Relaxed surfaces of SiZn2S4 (I-4)

Miller indices refer to the conventional cell with roughly a = 5.3 Å, c = 10.3 Å. A slab's termination, or an adsorbate's site, needn't be the most stable one. Unless it was free, the lattice is the bulk crystal's, which may come from another functional.

A (112) slab (32 S, 8 Si and 16 Zn atoms), relaxed in r2SCAN with the first 20 atoms held:
56
Lattice="7.2913 0 0 0 12.8294 0 0 0 25.8864" pbc="T T F"
Zn 1.823 0.937 10.782
Si 0 4.144 10.782
Zn 3.646 4.144 10.782
Zn 1.823 7.351 10.782
Si 0 10.559 10.782
Zn 3.646 10.559 10.782
S 0.084 4.031 12.917
S 0.084 10.446 12.917
S 5.339 0.828 12.969
S 5.339 7.243 12.969
S 1.953 0.924 13.108
S 3.561 4.179 13.131
S 1.953 7.339 13.108
S 3.561 10.593 13.131
Zn 5.468 3.008 13.781
Zn 0 6.216 13.781
Si 3.646 6.216 13.781
Zn 5.468 9.423 13.781
Zn 0 12.63 13.781
Si 3.646 12.63 13.781
S 2.038 2.974 6.812
S 2.038 9.389 6.812
S 5.4 2.993 6.942
S 3.617 6.412 6.933
S 5.4 9.408 6.942
S 3.617 12.827 6.933
Si 3.621 1.929 7.731
Si 3.621 8.344 7.731
Zn 0.169 2.544 7.899
Zn 4.984 5.007 7.913
Zn 0.169 8.959 7.899
Zn 4.984 11.422 7.913
S 3.715 1.956 9.904
S 1.676 5.171 9.93
S 3.715 8.37 9.904
S 1.676 11.586 9.93
S 7.188 2.11 10.144
S 5.6 5.288 10.111
S 7.188 8.525 10.144
S 5.6 11.702 10.111
S 3.685 5.994 15.927
S 3.685 12.409 15.927
S 5.681 3.032 16.033
S 5.681 9.447 16.033
S 7.208 6.152 16.105
S 7.208 12.566 16.105
Zn 1.745 4.836 16.464
Zn 1.745 11.25 16.464
Zn 4.115 1.614 17.124
Si 7.043 1.712 17.056
Zn 4.115 8.029 17.124
Si 7.043 8.127 17.056
S 1.753 2.68 17.203
S 1.753 9.094 17.203
S 5.843 1.35 18.729
S 5.843 7.765 18.729

A (112) slab (16 S, 4 Si and 8 Zn atoms), relaxed in r2SCAN with the first 14 atoms held:
28
Lattice="6.4147 0 0 0 7.2913 0 0 0 23.8031" pbc="T T F"
S 5.387 1.693 10.022
S 2.185 3.73 9.97
S 5.292 5.598 10.16
S 2.037 7.207 10.183
Si 0 0 10.834
Zn 3.207 1.823 10.834
Zn 0 3.646 10.834
S 0.113 0.084 12.969
S 3.315 5.339 13.021
S 3.22 1.953 13.16
S 6.38 3.561 13.183
Zn 4.343 0 13.833
Si 4.343 3.646 13.833
Zn 1.135 5.468 13.833
S 3.922 6.309 6.54
S 3.901 4.165 6.762
S 1.437 1.851 6.877
S 0.948 5.25 6.939
Si 2.025 3.612 7.796
Zn 2.092 7.159 7.81
Zn 5.462 5.543 7.976
S 4.481 3.67 15.97
S 4.332 7.116 16.131
S 1.158 5.558 16.167
Zn 5.535 1.662 16.402
Zn 2.208 3.58 16.375
S 1.26 1.67 16.991
Si 2.452 6.972 17.391

A (001) slab (24 S, 6 Si and 12 Zn atoms), relaxed in r2SCAN with the first 16 atoms held:
42
Lattice="7.2913 0 0 0 7.2913 0 0 0 29.774" pbc="T T F"
Zn 5.468 1.823 12.248
Zn 1.823 5.468 12.248
S 0.084 1.693 13.58
S 3.561 1.953 13.58
S 3.73 5.339 13.58
S 7.207 5.598 13.58
Si 0 0 14.887
Zn 3.646 0 14.887
Zn 0 3.646 14.887
Si 3.646 3.646 14.887
S 5.598 0.084 16.194
S 5.339 3.561 16.194
S 1.953 3.73 16.194
S 1.693 7.207 16.194
Zn 1.823 1.823 17.526
Zn 5.468 5.468 17.526
Zn 5.468 5.468 8.022
S 3.626 1.633 8.239
S 0.02 2.012 8.239
S 0.265 5.362 8.342
S 3.381 5.575 8.342
Si 3.6 0.103 9.621
Zn 0.031 0.199 9.631
Zn 3.615 3.447 9.631
Si 0.046 3.543 9.621
S 5.609 3.748 10.9
S 5.328 7.189 10.9
S 1.943 0.11 10.976
S 1.703 3.535 10.976
S 0.11 5.348 18.798
S 3.535 5.589 18.798
S 3.747 1.683 18.875
S 7.19 1.962 18.875
Zn 3.448 3.678 20.143
Zn 0.198 7.259 20.143
Si 0.104 3.691 20.153
Si 3.542 7.246 20.153
S 5.576 3.91 21.432
S 5.361 7.026 21.432
S 1.634 3.666 21.535
S 2.011 7.271 21.535
Zn 5.468 1.823 21.752

A (103) slab (16 S, 4 Si and 8 Zn atoms), relaxed in r2SCAN with the first 12 atoms held:
28
Lattice="5.1557 0 0 -2.5779 9.363 0 0 0 24.7504" pbc="T T F"
Zn 2.578 3.821 10.144
S 1.137 5.649 10.478
Zn 2.578 7.438 10.87
S 3.899 0.016 11.159
Si 0 1.692 11.597
S 4.018 3.467 11.968
S -1.321 6.999 12.783
Zn 0 8.926 13.05
S 1.137 1.391 13.384
Zn 2.578 3.18 13.777
S 1.321 5.12 14.065
Si 2.578 6.796 14.503
S 4.146 0.672 6.807
S 1.113 6.188 6.919
Zn 2.233 8.084 7.508
Zn -0.232 2.155 8.13
S 3.888 4.22 8.287
Si 0.002 5.941 8.625
S -1.145 7.724 9.081
S 1.266 1.879 9.922
S 1.498 8.621 14.897
S 3.826 2.683 15.728
Zn 0.006 4.725 15.959
Zn -0.213 8.429 16.334
S -1.469 6.513 16.357
Si 2.241 2.552 17.073
S 1.618 0.702 17.688
S 1.269 4.147 17.86
